Relaxed surfaces of BaPt2Au3 (P6/mmm)

Miller indices refer to the conventional cell with roughly a = 5.7 Å, c = 4.4 Å. A slab's termination, or an adsorbate's site, needn't be the most stable one. Unless it was free, the lattice is the bulk crystal's, which may come from another functional.

A (10-10) slab (9 Au, 3 Ba and 6 Pt atoms), relaxed in r2SCAN with the first 6 atoms held:
18
Lattice="4.437 0 0 0 5.7255 0 0 0 29.0225" pbc="T T F"
Pt 0 2.863 12.858
Au 2.219 1.431 13.685
Au 2.219 4.294 13.685
Pt 0 0 14.511
Au 2.219 0 16.164
Ba 0 2.863 16.164
Pt 0 0 8.418
Au 2.219 1.419 8.653
Au 2.219 4.307 8.653
Pt 0 2.863 9.036
Au 2.219 2.863 11.131
Ba 0 0 11.302
Pt 0 0 17.869
Au 2.219 1.446 18.644
Au 2.219 4.279 18.644
Pt 0 2.863 19.598
Ba 0 0 21.026
Au 2.219 2.863 21.171

A (10-10) slab (18 Au, 6 Ba and 12 Pt atoms), relaxed in r2SCAN:
36
Lattice="7.2435 0 0 1.8078 7.0143 0 0 0 30.6753" pbc="T T F"
Au 3.608 0.009 8.044
Ba 9.042 7.009 8.213
Pt 6.675 5.166 9.6
Pt 2.359 1.833 9.657
Au 4.802 0.832 10.427
Au 7.076 2.611 10.361
Au 1.957 4.408 10.357
Au 4.246 6.162 10.424
Pt 4.509 3.496 10.898
Pt 0.012 0.011 11.334
Au 5.823 1.842 12.847
Au 3.223 5.167 12.85
Ba 6.748 5.223 12.825
Ba 2.305 1.788 12.899
Pt 9.017 6.986 14.39
Pt 4.569 3.541 14.613
Au 4.753 0.877 15.338
Au 7.061 2.576 15.328
Au 2.035 4.384 15.338
Au 4.253 6.192 15.347
Pt 6.745 5.227 16.062
Pt 2.297 1.782 16.285
Au 8.091 3.601 17.825
Au 5.492 6.926 17.828
Ba 9.009 6.98 17.776
Ba 4.566 3.545 17.851
Pt 2.251 1.743 19.341
Pt 6.805 5.272 19.777
Au 4.704 0.922 20.248
Au 7.068 2.606 20.251
Au 2.114 4.36 20.318
Au 4.239 6.156 20.314
Pt 8.955 6.935 21.018
Pt 4.639 3.602 21.075
Ba 2.272 1.758 22.462
Au 5.899 1.744 22.632

A (11-21) slab (30 Au, 10 Ba and 20 Pt atoms), relaxed in r2SCAN:
60
Lattice="7.2435 0 0 -0.9101 14.4584 0 0 0 27.8276" pbc="T T F"
Au 6.965 0.261 8.3
Ba 4.43 2.65 8.615
Ba 3.98 9.865 8.69
Au 0.698 2.69 9.022
Au 4.188 6.353 9.046
Au 0.246 9.855 9.085
Au 3.712 13.595 9.058
Pt 2.201 0.429 9.34
Pt 1.741 7.655 9.337
Pt 6.058 12.204 9.306
Pt 6.49 5.052 9.364
Au 1.914 4.993 10.089
Au 1.494 12.212 10.138
Pt 2.484 2.523 11.211
Pt 4.448 4.589 11.209
Pt 2.02 9.708 11.235
Pt 3.994 11.839 11.247
Ba 6.728 7.285 11.492
Ba 7.2 0.043 11.568
Au -0.161 3.599 11.579
Au 3.181 7.156 11.57
Au -0.634 10.84 11.571
Au 2.73 14.422 11.582
Au 4.732 2.36 12.737
Au 4.283 9.582 12.727
Au 2.489 1.066 13.923
Pt -0.027 2.254 13.929
Ba 2.263 4.677 13.914
Au 5.885 4.677 13.914
Pt 4.552 7.1 13.898
Au 2.036 8.289 13.904
Pt -0.473 9.461 13.896
Ba 1.808 11.906 13.914
Au 5.43 11.906 13.914
Pt 4.089 14.351 13.932
Au -0.206 6.994 15.09
Au -0.667 14.231 15.101
Au 4.687 5.755 16.249
Au 0.886 9.391 16.246
Ba 5.041 2.069 16.336
Au 1.344 2.198 16.258
Ba 4.569 9.311 16.26
Au 4.249 12.972 16.256
Pt 0.077 4.765 16.619
Pt 2.041 6.831 16.617
Pt -0.379 11.973 16.581
Pt 1.595 14.104 16.592
Au 2.612 4.361 17.738
Au 2.122 11.6 17.69
Pt 2.785 1.699 18.49
Pt 5.279 4.302 18.464
Pt 2.325 8.925 18.487
Pt 4.801 11.608 18.521
Au 3.37 13.958 18.742
Au 0.338 3.001 18.782
Au 3.828 6.664 18.806
Au -0.097 10.218 18.769
Ba -0.364 13.948 19.137
Ba 0.095 6.704 19.213
Au 4.804 9.093 19.528

A (20-21) slab (30 Au, 10 Ba and 20 Pt atoms), relaxed in r2SCAN:
60
Lattice="10.5608 0 0 -3.1041 11.0223 0 0 0 26.6214" pbc="T T F"
Ba 7.207 11.008 8.018
Au 1.1 3.103 8.925
Au -0.574 8.956 8.927
Pt 2.048 9.576 8.908
Au 7.116 0.556 9.037
Au 6.301 3.21 8.997
Pt 3.652 3.968 8.999
Au 4.692 8.729 8.979
Au 5.541 6.078 9.064
Pt 8.918 2.589 9.43
Pt 7.315 8.136 9.433
Ba 2.021 6.526 9.573
Ba 3.756 1.048 10.052
Pt 7.609 4.989 10.64
Pt 5.969 10.451 10.796
Au -1.289 7.077 11.028
Au 0.296 1.57 11.135
Au -0.388 4.326 11.1
Au -1.947 9.834 11.187
Au 3.323 9.855 11.236
Au 5.002 4.376 11.303
Pt 2.247 3.72 11.407
Pt 0.725 8.904 11.43
Ba 5.896 7.52 12.246
Ba 7.48 2.106 12.253
Pt 0.685 6.227 12.681
Pt 2.157 0.654 12.908
Au 4.007 2.624 13.276
Au 3.264 5.381 13.311
Au 8.545 5.381 13.311
Au 2.522 8.137 13.346
Au 1.712 10.892 13.311
Au 6.993 10.892 13.311
Pt 4.372 10.107 13.713
Pt 5.844 4.534 13.941
Ba 0.633 3.241 14.376
Ba -0.951 8.655 14.369
Pt 5.804 1.857 15.191
Pt 4.282 7.041 15.214
Au 1.527 6.385 15.319
Au 3.206 0.906 15.385
Au 8.476 0.927 15.435
Au 6.917 6.435 15.521
Au 6.233 9.191 15.486
Au 7.818 3.684 15.594
Pt 0.56 0.31 15.826
Pt -1.08 5.772 15.981
Ba 2.772 9.713 16.57
Ba 4.508 4.235 17.048
Pt 9.775 2.625 17.189
Pt 8.172 8.172 17.191
Au 1.837 2.032 17.643
Au 0.987 4.683 17.557
Pt 2.877 6.793 17.623
Au 0.228 7.551 17.625
Au -0.587 10.205 17.585
Pt 4.481 1.185 17.713
Au 7.103 1.805 17.694
Au 5.429 7.658 17.696
Ba 6.778 10.776 18.604

A (30-31) slab (42 Au, 14 Ba and 28 Pt atoms), relaxed in r2SCAN:
84
Lattice="11.451 0 0 2.8628 14.2046 0 0 0 26.6419" pbc="T T F"
Au 11.48 11.925 7.996
Au 4.332 6.944 8.662
Au 1.412 6.953 8.67
Au 7.085 6.958 8.693
Ba 2.838 14.021 8.739
Ba 8.547 13.959 8.703
Au 10.082 7.154 8.808
Pt 11.697 9.341 8.95
Pt 2.868 4.665 8.984
Pt 8.638 4.743 8.969
Pt 5.665 9.209 9.216
Au 2.879 2.031 9.333
Au 8.595 2.105 9.318
Pt 2.902 9.055 9.732
Pt 8.359 9.004 9.977
Pt 11.388 13.672 10.046
Ba 5.769 4.176 10.075
Ba 11.433 4.213 10.095
Au 9.999 11.171 10.237
Au 4.308 11.316 10.196
Au 7.069 11.333 10.196
Pt 5.684 13.651 10.222
Au 12.912 11.328 10.335
Au 8.571 6.404 11.098
Au 2.873 6.466 11.068
Pt 2.888 3.705 11.582
Au 4.312 1.245 11.694
Au 7.179 1.203 11.683
Au 9.994 1.191 11.686
Au 1.429 1.288 11.702
Pt 8.579 3.637 11.694
Pt 8.611 13.045 11.741
Ba 11.449 8.322 11.825
Pt 2.924 13.089 11.818
Ba 5.707 8.262 11.968
Au 8.566 10.338 12.521
Au 2.874 10.357 12.559
Pt 5.793 3.013 13.163
Pt 11.385 3.008 13.169
Au 1.424 5.354 13.288
Au 4.294 5.371 13.321
Au 10.02 5.371 13.321
Ba 5.726 12.474 13.321
Ba 11.451 12.474 13.321
Au 7.164 5.389 13.354
Pt 2.795 7.73 13.479
Pt 8.654 7.735 13.473
Au 5.714 0.386 14.083
Au 11.473 0.405 14.121
Ba 2.881 2.481 14.674
Ba 8.59 2.421 14.817
Pt 8.527 11.858 14.823
Pt 11.461 7.106 14.948
Au 4.276 9.498 14.948
Au 7.16 9.454 14.94
Pt 2.84 11.903 14.901
Au 12.861 9.54 14.959
Au 10.045 9.552 14.956
Pt 5.7 7.038 15.06
Au 11.468 4.339 15.544
Au 5.716 4.277 15.574
Au 9.99 13.619 16.307
Pt 5.767 11.296 16.42
Au 4.383 13.615 16.446
Au 7.143 13.631 16.446
Au 12.903 13.776 16.405
Ba 8.606 6.53 16.547
Ba 2.82 6.567 16.567
Pt 11.514 11.276 16.596
Pt 11.681 1.739 16.665
Pt 5.686 1.688 16.91
Au 11.444 8.638 17.324
Au 5.71 8.712 17.309
Pt 2.923 1.534 17.426
Pt 8.343 1.402 17.692
Pt 11.402 6 17.672
Pt 5.721 6.078 17.657
Au 9.958 3.589 17.834
Au 1.503 3.785 17.949
Ba 8.613 10.927 17.903
Ba 2.904 10.989 17.939
Au 4.256 3.799 17.98
Au 7.176 3.79 17.972
Au 11.422 13.023 18.646

A (11-20) slab (15 Au, 5 Ba and 10 Pt atoms), relaxed in r2SCAN:
30
Lattice="4.437 0 0 0 9.9169 0 0 0 30.1138" pbc="T T F"
Au 2.219 2.39 8.07
Pt 0 3.515 9.196
Ba 0 0.076 9.318
Au 2.219 5.016 9.373
Pt 0 6.419 9.705
Au 2.219 7.569 10.597
Au 2.219 2.524 10.803
Pt 0 8.223 12.043
Pt 0 1.575 12.15
Au 2.219 9.893 12.208
Ba 0 4.885 12.286
Au 2.219 2.435 13.633
Au 2.219 7.445 13.592
Pt 0 3.268 15.057
Au 2.219 4.968 15.057
Pt 0 6.688 15.057
Ba 0 9.9 15.057
Au 2.219 2.435 16.48
Au 2.219 7.445 16.521
Ba 0 4.885 17.827
Au 2.219 9.893 17.906
Pt 0 1.575 17.964
Pt 0 8.223 18.071
Au 2.219 2.524 19.311
Au 2.219 7.569 19.517
Pt 0 6.419 20.409
Au 2.219 5.016 20.741
Ba 0 0.076 20.796
Pt 0 3.515 20.918
Au 2.219 2.39 22.044

A (21-31) slab (36 Au, 12 Ba and 24 Pt atoms), relaxed in r2SCAN:
72
Lattice="10.5608 0 0 -4.3526 13.8177 0 0 0 26.1586" pbc="T T F"
Au -0.303 2.722 7.965
Pt 8.228 4.411 8.526
Pt 6.074 11.47 8.596
Ba 6.669 1.625 8.733
Au 3.505 12.17 8.744
Au 5.718 5.257 8.767
Ba 4.463 8.583 8.759
Au 0.421 5.25 8.862
Au -1.828 12.059 8.854
Pt 3.045 5.651 9.439
Pt 0.832 12.463 9.405
Au 3.453 0.729 9.621
Pt 1.768 2.904 9.703
Au 1.226 7.702 9.663
Pt -0.45 9.936 9.886
Ba 0.078 0.14 10.344
Ba -2.105 7.033 10.315
Au 4.3 3.423 10.489
Au -3.103 10.217 10.523
Au 2.153 10.306 10.498
Au -0.925 3.383 10.614
Pt 4.781 11.033 10.943
Pt 6.946 4.119 10.985
Au 4.977 6.084 11.348
Au 2.76 12.987 11.34
Pt 5.242 1.18 11.761
Pt 3.036 8.044 11.783
Au 2.564 1.825 12.153
Au 7.859 1.817 12.2
Ba 1.546 5.167 12.221
Au 0.367 8.72 12.183
Au 5.661 8.733 12.164
Ba -0.648 12.099 12.227
Pt -0.088 2.283 12.97
Pt -2.301 9.152 12.964
Au 8.703 4.416 13.085
Au 6.514 11.285 13.073
Pt 6.957 6.55 13.195
Pt 4.744 13.418 13.189
Ba 5.304 3.603 13.931
Ba 3.11 10.534 13.938
Au 1.15 0.066 13.958
Au 6.445 0.059 14.006
Au -1.005 6.969 13.994
Au 4.29 6.981 13.976
Pt 3.766 0.703 14.398
Pt 1.62 7.657 14.376
Au 1.897 2.714 14.819
Au -0.321 9.618 14.81
Pt -0.124 4.668 15.215
Pt -2.289 11.582 15.173
Au 5.581 12.318 15.545
Au 7.759 5.484 15.636
Au 2.503 5.395 15.661
Au 0.356 12.278 15.669
Ba 8.931 1.743 15.815
Ba 6.761 8.668 15.844
Pt 5.107 5.765 16.272
Au 5.556 1.155 16.538
Au 3.43 7.999 16.496
Pt 2.888 12.797 16.456
Pt 1.611 10.05 16.72
Pt 3.825 3.238 16.753
Au 6.484 3.642 17.304
Au 4.236 10.451 17.297
Ba 2.34 0.258 17.426
Au 1.151 3.531 17.415
Ba 0.193 7.119 17.4
Au -1.062 10.444 17.392
Pt 9.143 4.232 17.562
Pt 6.989 11.29 17.632
Au 4.959 12.979 18.193

A (21-30) slab (36 Au, 12 Ba and 24 Pt atoms), relaxed in r2SCAN:
72
Lattice="8.874 0 0 0 15.1483 0 0 0 27.0447" pbc="T T F"
Au 2.241 7.62 8.072
Ba 0.001 15.009 8.123
Au 2.227 2.729 8.823
Au 6.64 2.759 8.833
Au 2.295 10.367 8.844
Pt 8.863 11.685 8.823
Au 6.594 10.306 9.027
Pt 0.012 8.879 9.108
Pt 4.451 11.894 9.059
Pt 4.424 8.755 9.325
Ba 0.013 5.471 9.592
Ba 4.408 5.375 9.73
Au 2.114 13.016 9.757
Au 6.759 13.026 9.758
Pt 4.435 1.969 10.23
Pt 8.873 2.258 10.285
Au 6.729 8.003 10.573
Pt 4.437 14.15 10.639
Au 2.17 0.545 10.742
Au 6.702 0.55 10.739
Au 2.147 8.13 10.752
Pt -0.001 14.085 11.191
Au 2.287 3.217 11.613
Au 6.583 3.209 11.623
Ba 4.422 10.842 11.824
Ba 8.87 10.769 11.752
Pt 4.451 7.592 12.075
Pt 8.858 7.469 12.202
Au 6.604 5.917 12.522
Au 2.264 5.927 12.561
Au 2.344 13.519 12.595
Au 6.523 13.526 12.593
Pt 8.873 4.31 12.667
Pt 4.433 4.236 12.975
Ba 4.433 1.018 13.477
Au 6.651 8.645 13.497
Au 2.214 8.668 13.548
Ba 8.87 1.146 13.568
Pt 8.87 13.076 14.07
Au 6.781 3.794 14.45
Pt 4.436 13.003 14.378
Au 2.086 3.786 14.451
Au 2.166 11.396 14.522
Au 6.701 11.385 14.484
Pt 4.421 9.844 14.842
Pt 0.014 9.72 14.97
Ba 8.859 6.471 15.221
Ba 4.433 6.543 15.293
Au 2.146 14.104 15.422
Au 6.724 14.096 15.432
Pt 4.436 3.227 15.854
Au 2.265 1.614 16.306
Au 6.607 1.619 16.302
Au 6.584 9.182 16.293
Pt 0 3.162 16.405
Au 2.292 9.31 16.472
Pt 8.872 0.195 16.815
Pt 4.436 15.054 16.76
Au 2.322 4.287 17.286
Au 6.551 4.296 17.288
Ba 8.845 11.937 17.315
Ba 4.45 11.842 17.453
Pt 8.861 8.557 17.72
Pt 4.449 8.434 17.937
Pt 0.014 5.418 17.986
Au 2.157 7.007 18.018
Pt 4.426 5.628 18.221
Au 6.732 6.945 18.2
Au 2.203 14.553 18.212
Au 6.664 14.584 18.222
Ba 4.438 2.303 18.922
Au 6.678 9.693 18.972

A (21-32) slab (24 Au, 8 Ba and 16 Pt atoms), relaxed in r2SCAN with the first 16 atoms held:
48
Lattice="7.2435 0 0 1.8078 12.1468 0 0 0 27.2532" pbc="T T F"
Pt 2.263 2.362 11.956
Au 7.016 3.543 12.195
Au 4.298 9.616 12.195
Pt 4.526 4.724 12.434
Au 3.167 7.086 12.911
Ba 6.788 7.086 12.911
Pt 1.808 9.448 13.388
Au 2.035 4.556 13.627
Au 6.561 10.629 13.627
Pt 4.071 11.81 13.865
Au 0.904 2.025 14.342
Ba 4.526 2.025 14.342
Pt 6.788 4.387 14.82
Au 4.298 5.568 15.058
Au 8.824 11.642 15.058
Pt 1.808 6.749 15.297
Au 0.211 0.397 8.277
Ba 4.577 10.145 8.399
Pt 2.424 7.795 8.474
Au 8.158 10.057 8.551
Pt 4.944 0.134 9.229
Au 2.496 1.426 9.303
Au 7.036 7.549 9.341
Pt 7.337 2.705 9.684
Ba 2.331 4.944 9.81
Au 5.966 5.135 10.069
Pt 4.483 7.463 10.267
Au 4.734 2.58 10.621
Au 1.993 8.655 10.887
Pt 6.692 9.869 10.917
Au 3.591 0.042 11.539
Ba 7.224 0.018 11.529
Ba 4.065 9.146 15.737
Au 7.702 9.097 15.741
Pt 6.394 11.416 16.299
Au 2.082 0.504 16.417
Au 6.61 6.516 16.565
Pt 6.803 1.702 16.713
Au 5.357 4.071 17.258
Ba 1.807 4.18 17.464
Pt 4.076 6.646 17.539
Au 4.259 1.6 17.928
Au 1.643 7.709 17.916
Pt 6.233 8.807 17.992
Au 5.026 11.131 18.632
Ba 8.543 11.114 18.717
Pt 1.699 1.243 18.922
Au 6.593 2.425 19.289
